Relaxed structures from a DFT study of a Si vacancy near the interface of SiO2 on the polar faces of 4H-SiC

They can include metastable forms and reference structures, such as a clean host or a free molecule. Learned potentials proposed many of the starting structures, and made any amorphous part.

A periodic cell (C91H8O63Si119), relaxed in r2SCAN:
281
Lattice="11.0972 0 0 -0.4268 11.089 0 -0.8096 0.6209 25.9901" pbc="T T T"
C 4.035 4.618 0.519
C 3.149 7.605 0.641
C 7.937 1.02 0.747
C 4.907 1.615 0.655
C 0.947 5.28 0.748
C 6.136 6.842 0.712
C 8.254 9.004 0.708
C 10.826 0.09 0.77
C 1.854 2.367 0.779
C 9.988 3.032 0.801
C 7.008 3.869 0.792
C 9.159 6.043 0.832
C 0.158 8.258 0.826
C 5.282 9.795 0.788
C 2.291 10.537 0.767
Si 3.598 2.88 1.242
Si 2.726 5.835 1.187
Si 5.715 5.11 1.309
Si 4.858 8.065 1.344
Si 7.012 10.296 1.28
Si 1.433 0.641 1.387
Si 6.572 2.153 1.359
Si 0.572 3.564 1.414
Si 8.711 4.295 1.411
Si 7.831 7.299 1.365
Si 1.871 8.792 1.358
Si 9.961 9.476 1.385
Si 4.009 11.02 1.365
Si 9.609 1.344 1.506
Si -0.253 6.554 1.467
C 2.716 5.827 3.142
C 6.569 2.125 3.246
C 3.59 2.881 3.169
C 5.701 5.093 3.209
C 7.856 7.292 3.247
C 4.861 8.052 3.23
C 1.879 8.776 3.25
C 7.014 10.281 3.202
C 4.008 11.01 3.243
C 1.444 0.649 3.267
C 9.577 1.368 3.341
C 0.576 3.599 3.3
C 8.699 4.331 3.285
C -0.259 6.535 3.325
C 9.979 9.498 3.266
Si 5.283 3.366 3.847
Si 2.309 4.109 3.834
Si 4.416 6.323 3.83
Si 6.146 0.397 3.859
Si 3.162 1.158 3.858
Si 0.186 1.876 3.933
Si 8.272 2.612 3.912
Si 7.413 5.57 3.882
Si 1.453 7.045 3.883
Si 9.558 7.783 3.902
Si 6.581 8.537 3.86
Si 3.584 9.281 3.873
Si 0.599 10.007 3.886
Si 8.706 10.728 3.902
Si 10.378 4.816 3.968
C 6.145 0.369 5.744
C 5.29 3.362 5.744
C 2.31 4.114 5.741
C 4.407 6.334 5.727
C 3.169 1.155 5.759
C 0.182 1.883 5.806
C 8.263 2.579 5.789
C 7.405 5.58 5.775
C 1.429 7.045 5.795
C 9.569 7.797 5.779
C 6.598 8.52 5.777
C 3.589 9.273 5.767
C 0.61 10.016 5.78
C 8.713 10.73 5.78
C 10.333 4.812 5.885
Si 1.47 0.658 6.404
Si 9.562 1.372 6.382
Si 6.552 2.087 6.363
Si 3.59 2.881 6.383
Si 0.604 3.623 6.397
Si 5.684 5.111 6.351
Si 2.721 5.833 6.394
Si -0.3 6.55 6.437
Si 7.897 7.275 6.41
Si 4.878 8.042 6.379
Si 1.886 8.776 6.398
Si 10.003 9.52 6.399
Si 7.008 10.248 6.394
Si 4.017 10.998 6.388
Si 8.546 4.269 6.593
C 9.577 1.375 8.248
C 6.556 2.066 8.233
C 5.662 5.133 8.222
C 1.486 0.675 8.293
C 3.617 2.883 8.279
C 0.679 3.637 8.265
C 2.706 5.856 8.288
C 8.057 7.203 8.328
C 4.933 8.044 8.271
C 1.918 8.79 8.286
C 10.028 9.548 8.281
C 7.029 10.25 8.281
C 4.033 11.003 8.284
C -0.397 6.607 8.354
Si 6.974 3.852 8.615
Si 10.111 3.077 8.83
Si 7.879 0.904 8.898
Si 4.877 1.64 8.928
Si 1.925 2.406 8.93
Si 3.999 4.615 8.912
Si 0.998 5.366 8.936
Si 6.231 6.798 8.9
Si 3.208 7.561 8.92
Si 0.204 8.332 8.921
Si 8.336 9.045 8.913
Si 5.32 9.775 8.917
Si 2.337 10.523 8.917
Si -0.65 11.275 8.908
C 9.31 6.512 8.982
C 7.045 3.884 10.53
C 9.215 6.208 10.47
C 10.083 3.121 10.679
C 7.898 0.937 10.799
C 4.898 1.671 10.849
C 1.927 2.425 10.83
C 4.054 4.622 10.812
C 1.07 5.361 10.83
C 6.188 6.848 10.78
C 3.211 7.583 10.824
C 0.22 8.334 10.797
C 8.318 9.076 10.794
C 5.326 9.8 10.82
C 2.346 10.545 10.805
C -0.65 11.298 10.794
Si 8.768 4.419 10.968
Si 5.807 5.1 11.327
Si 1.49 0.696 11.413
Si 9.603 1.452 11.428
Si 6.638 2.202 11.374
Si -0.229 6.598 11.374
Si 7.906 7.33 11.354
Si 1.923 8.824 11.425
Si 10.033 9.572 11.403
Si 7.036 10.304 11.431
Si 3.621 2.917 11.494
Si 0.627 3.64 11.453
Si 2.787 5.858 11.454
Si 4.921 8.077 11.457
Si 4.043 11.021 11.474
C 8.762 4.422 12.715
C 5.84 5.095 13.218
C 1.494 0.702 13.269
C 6.645 2.218 13.316
C -0.272 6.567 13.272
C 7.927 7.3 13.252
C 1.9 8.821 13.298
C 10.034 9.592 13.267
C 7.039 10.31 13.317
C 9.599 1.491 13.403
C 0.58 3.652 13.4
C 2.803 5.879 13.358
C 4.941 8.076 13.397
C 4.041 11.007 13.396
C 3.603 2.942 13.456
Si 7.653 5.471 13.739
Si 8.375 2.933 13.789
Si 10.207 4.827 13.795
Si 9.614 7.845 13.835
Si 6.194 0.47 13.936
Si 5.375 3.437 13.93
Si 4.582 6.314 13.898
Si 1.438 7.095 13.888
Si 6.683 8.554 13.945
Si 0.637 10.07 13.891
Si 8.743 10.814 13.922
Si 3.182 1.171 13.964
Si 0.239 1.901 13.988
Si 2.264 4.217 14.039
Si 3.58 9.24 14.032
C 8.727 4.43 15.061
H 1.253 7.155 15.334
O 4.835 6.171 15.525
O 9.556 7.971 15.466
O 0.687 10.234 15.538
O 6.087 0.51 15.553
O 2.969 1.053 15.597
O 5.553 3.639 15.563
O 7.013 8.585 15.578
O 8.749 10.552 15.556
O 0.436 1.68 15.651
O 2.003 4.493 15.656
O 3.35 8.969 15.651
H 8.7 4.444 16.148
Si 8.508 9.037 16.12
Si 1.542 0.57 16.224
Si 5.218 4.92 16.497
Si 6.232 0.781 17.126
H 10.397 1.75 17.103
Si 2.424 5.145 17.089
O 2.47 6.762 17.074
Si 3.091 8.264 17.107
O 7.454 1.816 17.321
O 3.907 4.574 17.379
O 6.303 5.29 17.631
O 4.891 1.474 17.737
O 8.782 8.982 17.687
O 1.658 0.432 17.826
O 4.55 8.198 17.786
O 6.088 10.424 17.819
O 10.014 1.525 17.963
O 2.09 9.115 18.056
O 1.531 4.607 18.327
Si 8.612 2.169 18.392
O 8.747 3.791 18.51
Si 5.599 9.092 18.613
O 8.974 6.5 18.685
Si 8.411 8.007 18.919
Si 1.489 10.339 18.937
O 6.798 8.086 19.011
Si 4.569 2.236 19.137
Si 5.901 5.059 19.227
O 3.007 2.625 19.28
O 5.505 3.505 19.396
Si 8.72 5.097 19.473
Si 1.895 3.726 19.655
H 4.846 5.957 19.688
O 0.082 10.034 19.664
O 8.154 1.474 19.784
O 4.894 9.59 19.965
O 7.241 5.257 20.115
O 0.534 3.021 20.185
O 2.53 10.68 20.152
O 4.984 1.188 20.287
O 9.056 8.607 20.259
O 9.807 4.885 20.643
Si 4.08 10.786 20.66
Si -1.002 9.706 20.82
O 2.437 4.673 20.885
Si 8.667 1.18 21.285
Si -0.511 3.615 21.289
O 9.251 10.998 21.31
O 9.53 2.486 21.727
O 1.036 6.707 21.764
O -0.249 9.026 22.085
O 7.352 0.946 22.224
Si 1.647 5.26 22.183
O 4.525 10.68 22.214
O 0.412 4.222 22.497
Si 0.172 7.637 22.771
Si 5.62 11.528 23.076
O 9.948 6.788 23.22
O 2.521 5.523 23.519
O 5.206 1.565 23.845
O 8.819 4.446 24.114
O 1.116 7.91 24.065
O 4.067 3.685 24.232
O 9.745 2.016 24.327
O 5.066 5.968 24.329
O 3.914 8.158 24.283
O 6.654 8.23 24.289
O 2.373 10.098 24.347
O 8.692 10.355 24.342
O 6.149 10.642 24.306
O -0.021 11.219 24.341
O 2.601 1.561 24.377
Si 9.572 5.866 24.489
Si 3.657 5.165 24.623
Si 4.052 2.189 24.761
Si 5.302 7.493 24.835
Si 2.421 8.543 24.782
Si 7.296 9.653 24.844
Si 1.478 11.298 24.915
Si 9.612 11.608 24.896
Si 8.78 3.107 25.06
O 7.428 2.122 25.338
O -0.115 5.651 25.307
O 8.526 6.746 25.373
H 0.95 3.011 25.675
H 6.235 4.481 25.688
H -0.67 8.816 25.721
H 4.443 10.424 25.685

A periodic cell (C91H8O63Si119, charge +2), relaxed in r2SCAN:
281
Lattice="11.0972 0 0 -0.4268 11.089 0 -0.8096 0.6209 25.9901" pbc="T T T"
C 4.05 4.642 0.51
C 3.157 7.631 0.628
C 7.948 1.049 0.74
C 4.924 1.639 0.651
C 0.959 5.308 0.731
C 6.145 6.871 0.705
C 8.264 9.034 0.707
C 10.837 0.118 0.772
C 1.875 2.387 0.758
C 9.998 3.058 0.791
C 7.02 3.897 0.784
C 9.172 6.074 0.818
C 0.17 8.296 0.809
C 5.291 9.822 0.784
C 2.306 10.564 0.761
Si 3.617 2.904 1.223
Si 2.741 5.861 1.163
Si 6.584 2.182 1.347
Si 5.726 5.139 1.288
Si 7.84 7.329 1.342
Si 4.863 8.092 1.323
Si 1.884 8.822 1.338
Si 7.02 10.329 1.259
Si 1.448 0.666 1.371
Si 0.594 3.583 1.373
Si 8.725 4.325 1.386
Si -0.238 6.594 1.433
Si 9.969 9.505 1.374
Si 4.021 11.049 1.355
Si 9.62 1.373 1.494
C 2.733 5.852 3.135
C 6.588 2.164 3.246
C 3.61 2.905 3.162
C 5.719 5.123 3.207
C 7.859 7.33 3.243
C 4.862 8.081 3.221
C 1.888 8.806 3.241
C 7.02 10.322 3.196
C 4.023 11.043 3.244
C 1.457 0.672 3.26
C 9.587 1.4 3.34
C 0.61 3.613 3.261
C 8.723 4.371 3.273
C -0.24 6.579 3.3
C 9.984 9.524 3.273
Si 3.173 1.186 3.847
Si 5.298 3.394 3.836
Si 2.332 4.13 3.811
Si 7.428 5.608 3.848
Si 4.431 6.349 3.816
Si 6.573 8.584 3.817
Si 6.157 0.442 3.854
Si 0.201 1.9 3.911
Si 8.29 2.652 3.899
Si 10.439 4.846 3.879
Si 1.474 7.075 3.86
Si 9.562 7.807 3.885
Si 3.588 9.316 3.858
Si 0.607 10.032 3.874
Si 8.712 10.762 3.892
C 5.308 3.393 5.746
C 2.34 4.127 5.732
C 4.437 6.353 5.731
C 6.562 8.588 5.746
C 6.158 0.44 5.756
C 3.174 1.18 5.759
C 0.196 1.897 5.793
C 8.3 2.672 5.807
C 10.448 4.842 5.762
C 7.438 5.617 5.789
C 1.451 7.067 5.786
C 9.557 7.804 5.819
C 3.581 9.313 5.762
C 0.605 10.03 5.777
C 8.711 10.767 5.782
Si 5.712 5.118 6.35
Si 7.822 7.36 6.31
Si 1.475 0.668 6.396
Si 9.577 1.411 6.38
Si 6.585 2.162 6.379
Si 3.61 2.897 6.38
Si 0.648 3.619 6.368
Si 8.761 4.407 6.4
Si 2.745 5.843 6.376
Si -0.262 6.54 6.401
Si 4.849 8.08 6.355
Si 1.881 8.796 6.392
Si 9.999 9.545 6.388
Si 6.998 10.309 6.38
Si 4.023 11.038 6.384
C 5.757 5.145 8.234
C 1.473 0.656 8.29
C 9.576 1.403 8.256
C 6.612 2.173 8.265
C 3.629 2.894 8.284
C 0.671 3.607 8.254
C 8.852 4.551 8.327
C 2.751 5.843 8.279
C -0.393 6.463 8.334
C 4.864 8.09 8.251
C 1.862 8.765 8.285
C 9.98 9.501 8.272
C 6.989 10.3 8.272
C 4.023 11.033 8.284
Si 7.879 0.942 8.924
Si 4.896 1.668 8.947
Si 1.933 2.381 8.931
Si 10.1 3.087 8.876
Si 7.034 3.914 8.868
Si 4.038 4.611 8.93
Si 1.08 5.29 8.94
Si 6.108 6.868 8.871
Si 3.167 7.561 8.926
Si 0.146 8.254 8.933
Si 8.263 9.109 8.893
Si 5.286 9.806 8.922
Si 2.316 10.509 8.922
Si -0.665 11.263 8.917
C 9.506 5.791 8.97
C 9.24 6.019 10.425
C 10.075 3.063 10.717
C 6.988 3.832 10.698
C 6.195 6.822 10.74
C 7.889 0.91 10.823
C 1.922 2.397 10.833
C 4.055 4.604 10.825
C 1.08 5.318 10.823
C 3.206 7.557 10.821
C 0.203 8.282 10.798
C 8.307 9.017 10.755
C 5.313 9.78 10.816
C 2.333 10.512 10.804
C -0.659 11.257 10.796
C 4.888 1.643 10.869
Si 8.739 4.306 11.077
Si 7.916 7.267 11.307
Si 1.484 0.664 11.422
Si 5.785 5.078 11.393
Si -0.22 6.546 11.375
Si 1.912 8.793 11.432
Si 10.032 9.532 11.398
Si 7.017 10.269 11.438
Si 9.599 1.4 11.47
Si 6.608 2.145 11.464
Si 3.614 2.891 11.517
Si 0.622 3.602 11.483
Si 2.788 5.835 11.474
Si 4.912 8.063 11.463
Si 4.025 10.993 11.489
C 8.768 4.359 12.796
C 7.941 7.246 13.201
C 1.488 0.668 13.27
C 5.833 5.08 13.261
C -0.276 6.519 13.261
C 1.891 8.786 13.297
C 10.026 9.55 13.255
C 7.036 10.266 13.311
C 9.597 1.444 13.432
C 6.636 2.171 13.382
C 0.58 3.615 13.417
C 2.798 5.849 13.368
C 4.938 8.041 13.387
C 4.033 10.971 13.401
C 3.598 2.913 13.47
Si 10.215 4.787 13.848
Si 7.654 5.433 13.78
Si 9.615 7.804 13.823
Si 8.372 2.881 13.866
Si 4.571 6.292 13.933
Si 1.431 7.062 13.895
Si 6.686 8.507 13.925
Si 0.631 10.038 13.896
Si 8.739 10.765 13.936
Si 6.182 0.417 13.973
Si 3.176 1.136 13.977
Si 0.24 1.862 14.011
Si 5.365 3.408 13.974
Si 3.572 9.205 14.044
Si 2.261 4.185 14.065
C 8.732 4.41 15.125
H 1.224 7.117 15.337
O 9.552 7.914 15.449
O 7.019 8.505 15.546
O 0.674 10.204 15.536
O 6.075 0.412 15.58
O 2.967 1.01 15.6
O 5.54 3.632 15.593
O 4.817 6.162 15.552
O 3.342 8.917 15.647
O 8.738 10.486 15.556
O 0.444 1.651 15.661
O 1.992 4.469 15.668
Si 8.501 8.969 16.123
Si 1.541 0.533 16.242
H 8.703 4.441 16.212
Si 5.203 4.914 16.536
Si 2.403 5.121 17.114
O 2.443 6.737 17.075
Si 3.088 8.23 17.124
Si 6.237 0.721 17.154
H 10.43 1.767 17.151
O 7.465 1.758 17.303
O 3.889 4.559 17.399
O 4.896 1.423 17.746
O 6.291 5.284 17.658
O 8.763 8.916 17.683
O 4.551 8.157 17.787
O 6.1 10.368 17.847
O 1.234 11.497 17.835
O 10.017 1.493 17.98
O 2.096 9.1 18.056
O 1.511 4.567 18.338
Si 8.606 2.135 18.391
O 8.734 3.758 18.491
Si 5.592 9.042 18.641
O 8.968 6.456 18.685
Si 8.403 7.956 18.937
O 6.791 8.037 19.04
Si 1.486 10.312 18.95
Si 4.574 2.195 19.145
O 3.014 2.595 19.276
Si 5.905 5.021 19.26
O 5.519 3.46 19.384
Si 8.723 5.052 19.474
O 0.068 10.008 19.645
Si 1.898 3.686 19.665
H 4.847 5.906 19.735
O 8.137 1.451 19.781
O 4.869 9.541 19.979
O 7.252 5.208 20.135
O 0.549 2.968 20.205
O 2.517 10.65 20.171
O 4.982 1.147 20.296
O 9.063 8.567 20.262
O 9.824 4.841 20.627
Si 4.07 10.748 20.674
Si 10.091 9.684 20.809
O 2.439 4.645 20.886
Si 8.662 1.157 21.277
Si -0.503 3.578 21.293
O 9.237 10.969 21.298
O 9.531 2.455 21.73
O 1.048 6.695 21.756
O -0.231 9.03 22.075
O 7.351 0.926 22.224
Si 1.647 5.243 22.175
O 4.525 10.65 22.228
O 0.41 4.209 22.5
Si 0.19 7.639 22.752
Si 5.618 11.519 23.067
O 9.958 6.802 23.204
O 2.523 5.511 23.516
O 5.207 1.564 23.83
O 8.812 4.475 24.112
O 1.131 7.918 24.052
O 4.119 3.708 24.24
O 9.752 2.044 24.33
O 5.077 5.996 24.323
O 3.928 8.19 24.276
O 6.674 8.249 24.288
O 2.379 10.124 24.338
O 8.703 10.38 24.343
O 6.15 10.661 24.324
O -0.012 11.248 24.341
O 2.609 1.597 24.379
Si 9.58 5.889 24.47
Si 3.673 5.183 24.603
Si 4.071 2.207 24.746
Si 5.313 7.521 24.817
Si 2.429 8.567 24.758
Si 7.308 9.677 24.834
Si 1.489 11.327 24.9
Si 9.62 11.635 24.887
Si 8.78 3.133 25.045
O 7.427 2.152 25.335
O -0.107 5.667 25.295
O 8.549 6.783 25.364
H 0.984 3.018 25.652
H 6.241 4.506 25.679
H -0.66 8.868 25.703
H 4.449 10.454 25.681

A periodic cell (C91H8O63Si119, charge +1, net moment 1 μB), relaxed in r2SCAN:
281
Lattice="11.0972 0 0 -0.4268 11.089 0 -0.8096 0.6209 25.9901" pbc="T T T"
C 4.05 4.643 0.513
C 3.156 7.632 0.63
C 7.947 1.049 0.742
C 4.923 1.64 0.651
C 0.957 5.309 0.736
C 6.145 6.871 0.707
C 8.262 9.035 0.708
C 10.835 0.118 0.773
C 1.873 2.388 0.76
C 9.997 3.06 0.794
C 7.02 3.899 0.787
C 9.17 6.075 0.822
C 0.168 8.296 0.811
C 5.29 9.823 0.784
C 2.305 10.565 0.762
Si 3.615 2.904 1.23
Si 2.74 5.861 1.171
Si 5.726 5.139 1.297
Si 4.862 8.093 1.329
Si 1.882 8.823 1.343
Si 7.019 10.33 1.267
Si 1.446 0.667 1.377
Si 6.584 2.183 1.352
Si 0.592 3.585 1.382
Si 8.724 4.327 1.396
Si -0.24 6.594 1.442
Si 7.839 7.33 1.351
Si 9.967 9.504 1.381
Si 4.02 11.05 1.359
Si 9.618 1.374 1.499
C 2.733 5.852 3.135
C 6.587 2.164 3.246
C 3.61 2.906 3.163
C 5.719 5.124 3.209
C 7.858 7.33 3.244
C 4.862 8.082 3.222
C 1.887 8.807 3.24
C 7.019 10.322 3.196
C 4.021 11.044 3.243
C 1.455 0.673 3.261
C 9.586 1.4 3.34
C 0.607 3.615 3.265
C 8.722 4.372 3.278
C -0.242 6.581 3.305
C 9.982 9.523 3.275
Si 5.298 3.395 3.842
Si 2.33 4.131 3.818
Si 4.431 6.35 3.822
Si 6.574 8.583 3.827
Si 6.156 0.443 3.858
Si 3.172 1.187 3.852
Si 0.2 1.901 3.918
Si 8.29 2.652 3.907
Si 10.436 4.849 3.896
Si 7.429 5.611 3.863
Si 1.473 7.075 3.867
Si 9.558 7.806 3.9
Si 3.587 9.316 3.862
Si 0.605 10.032 3.88
Si 8.711 10.762 3.898
C 5.308 3.393 5.746
C 2.339 4.128 5.732
C 4.438 6.353 5.73
C 6.561 8.588 5.747
C 6.156 0.439 5.755
C 3.173 1.18 5.759
C 0.195 1.898 5.794
C 8.299 2.667 5.804
C 10.444 4.846 5.772
C 7.439 5.62 5.793
C 1.455 7.068 5.782
C 9.551 7.804 5.823
C 3.58 9.314 5.76
C 0.604 10.03 5.777
C 8.71 10.766 5.781
Si 1.473 0.669 6.4
Si 9.576 1.408 6.388
Si 6.586 2.161 6.383
Si 3.609 2.898 6.384
Si 0.644 3.623 6.381
Si 8.754 4.401 6.422
Si 5.715 5.12 6.356
Si 2.747 5.843 6.384
Si -0.258 6.549 6.424
Si 7.819 7.362 6.355
Si 4.849 8.081 6.358
Si 1.881 8.794 6.395
Si 9.996 9.541 6.394
Si 6.997 10.307 6.382
Si 4.022 11.038 6.386
C 5.762 5.143 8.233
C 4.862 8.09 8.25
C 1.474 0.653 8.29
C 9.582 1.39 8.258
C 6.612 2.17 8.264
C 3.631 2.892 8.284
C 0.672 3.604 8.257
C 8.853 4.496 8.324
C 2.764 5.836 8.279
C -0.339 6.464 8.328
C 1.865 8.766 8.283
C 9.98 9.498 8.272
C 6.988 10.3 8.271
C 4.022 11.033 8.283
Si 7.884 0.941 8.92
Si 4.898 1.668 8.943
Si 1.928 2.385 8.929
Si 10.08 3.099 8.866
Si 7.054 3.917 8.854
Si 4.045 4.613 8.925
Si 1.066 5.308 8.926
C 9.478 5.818 8.947
Si 6.115 6.871 8.863
Si 3.166 7.555 8.921
Si 0.144 8.237 8.917
Si 8.261 9.103 8.888
Si 5.286 9.805 8.918
Si 2.316 10.506 8.919
Si -0.668 11.257 8.914
C 9.229 6.035 10.458
C 10.079 3.062 10.717
C 7 3.838 10.691
C 6.189 6.828 10.736
C 7.89 0.911 10.82
C 1.926 2.392 10.832
C 4.058 4.601 10.822
C 1.083 5.313 10.821
C 3.203 7.555 10.817
C 0.198 8.271 10.791
C 8.299 9.023 10.752
C 5.311 9.78 10.813
C 2.333 10.508 10.802
C -0.658 11.253 10.795
C 4.892 1.642 10.866
Si 8.76 4.325 11.075
Si 7.929 7.254 11.287
Si 1.484 0.66 11.415
Si 5.791 5.079 11.38
Si -0.236 6.524 11.366
Si 1.904 8.784 11.422
Si 10.03 9.524 11.387
Si 7.019 10.27 11.429
Si 9.602 1.405 11.46
Si 6.615 2.153 11.453
Si 3.616 2.89 11.507
Si 0.624 3.6 11.471
Si 2.783 5.829 11.464
Si 4.911 8.059 11.453
Si 4.025 10.991 11.481
C 8.766 4.346 12.799
C 7.936 7.246 13.2
C 10.024 9.544 13.249
C 1.488 0.664 13.267
C 5.833 5.078 13.255
C -0.275 6.513 13.264
C 1.889 8.781 13.292
C 7.035 10.264 13.308
C 9.596 1.44 13.43
C 6.636 2.168 13.378
C 0.581 3.61 13.416
C 2.798 5.845 13.363
C 4.936 8.039 13.383
C 4.032 10.968 13.397
C 3.599 2.909 13.465
Si 10.213 4.782 13.845
Si 7.656 5.431 13.773
Si 9.612 7.795 13.816
Si 8.372 2.878 13.865
Si 4.57 6.288 13.922
Si 1.428 7.056 13.889
Si 6.688 8.501 13.917
Si 0.628 10.031 13.887
Si 8.739 10.761 13.926
Si 6.183 0.415 13.962
Si 3.176 1.133 13.969
Si 0.238 1.859 14.003
Si 5.366 3.406 13.962
Si 3.571 9.201 14.032
Si 2.261 4.181 14.055
C 8.731 4.405 15.128
H 1.237 7.118 15.333
O 9.55 7.912 15.445
O 4.814 6.159 15.547
O 7.013 8.51 15.546
O 0.675 10.197 15.532
O 6.075 0.414 15.575
O 2.968 1.008 15.596
O 5.536 3.626 15.588
O 3.344 8.919 15.643
O 8.738 10.486 15.552
O 0.44 1.644 15.659
O 2.002 4.463 15.666
Si 8.499 8.969 16.111
Si 1.541 0.528 16.23
H 8.703 4.441 16.214
Si 5.205 4.911 16.523
Si 6.234 0.723 17.143
H 10.415 1.738 17.126
Si 2.41 5.118 17.105
O 2.449 6.735 17.079
Si 3.09 8.229 17.112
O 7.459 1.762 17.306
O 3.896 4.559 17.401
O 4.893 1.425 17.741
O 6.293 5.279 17.65
O 8.762 8.918 17.675
O 4.55 8.159 17.785
O 6.096 10.375 17.848
O 1.235 11.492 17.827
O 10.015 1.492 17.972
O 2.097 9.094 18.055
O 1.517 4.569 18.335
Si 8.607 2.134 18.386
O 8.737 3.756 18.498
Si 5.592 9.044 18.634
O 8.968 6.457 18.686
Si 8.404 7.96 18.926
Si 1.489 10.31 18.941
O 6.792 8.04 19.036
Si 4.573 2.196 19.139
Si 5.903 5.021 19.248
O 3.014 2.595 19.28
O 5.517 3.461 19.386
Si 8.72 5.054 19.473
O 0.073 10.008 19.645
Si 1.899 3.69 19.662
H 4.846 5.907 19.725
O 8.143 1.45 19.779
O 4.873 9.541 19.979
O 7.248 5.21 20.13
O 0.547 2.975 20.201
O 2.521 10.65 20.163
O 4.985 1.148 20.29
O 9.063 8.571 20.254
O 9.818 4.844 20.632
Si 4.073 10.749 20.668
Si 10.093 9.683 20.805
O 2.44 4.645 20.886
Si 8.664 1.156 21.276
Si -0.504 3.58 21.292
O 9.241 10.969 21.296
O 9.533 2.455 21.729
O 1.046 6.693 21.758
O -0.233 9.025 22.072
O 7.351 0.927 22.22
Si 1.648 5.242 22.178
O 4.525 10.654 22.224
O 0.411 4.207 22.499
Si 0.189 7.637 22.755
Si 5.618 11.521 23.067
O 9.957 6.801 23.207
O 2.523 5.51 23.517
O 5.206 1.567 23.827
O 8.815 4.473 24.111
O 1.133 7.919 24.05
O 4.115 3.708 24.239
O 9.75 2.044 24.332
O 5.074 5.998 24.322
O 3.926 8.191 24.277
O 6.67 8.252 24.288
O 2.375 10.124 24.338
O 8.7 10.382 24.343
O 6.15 10.662 24.32
O -0.013 11.25 24.341
O 2.611 1.595 24.377
Si 9.578 5.889 24.477
Si 3.672 5.183 24.61
Si 4.07 2.208 24.75
Si 5.311 7.522 24.823
Si 2.428 8.567 24.765
Si 7.306 9.678 24.84
Si 1.488 11.328 24.905
Si 9.619 11.636 24.893
Si 8.78 3.134 25.051
O 7.426 2.154 25.335
O -0.108 5.673 25.297
O 8.541 6.779 25.365
H 0.981 3.02 25.655
H 6.243 4.509 25.682
H -0.664 8.867 25.705
H 4.449 10.454 25.681
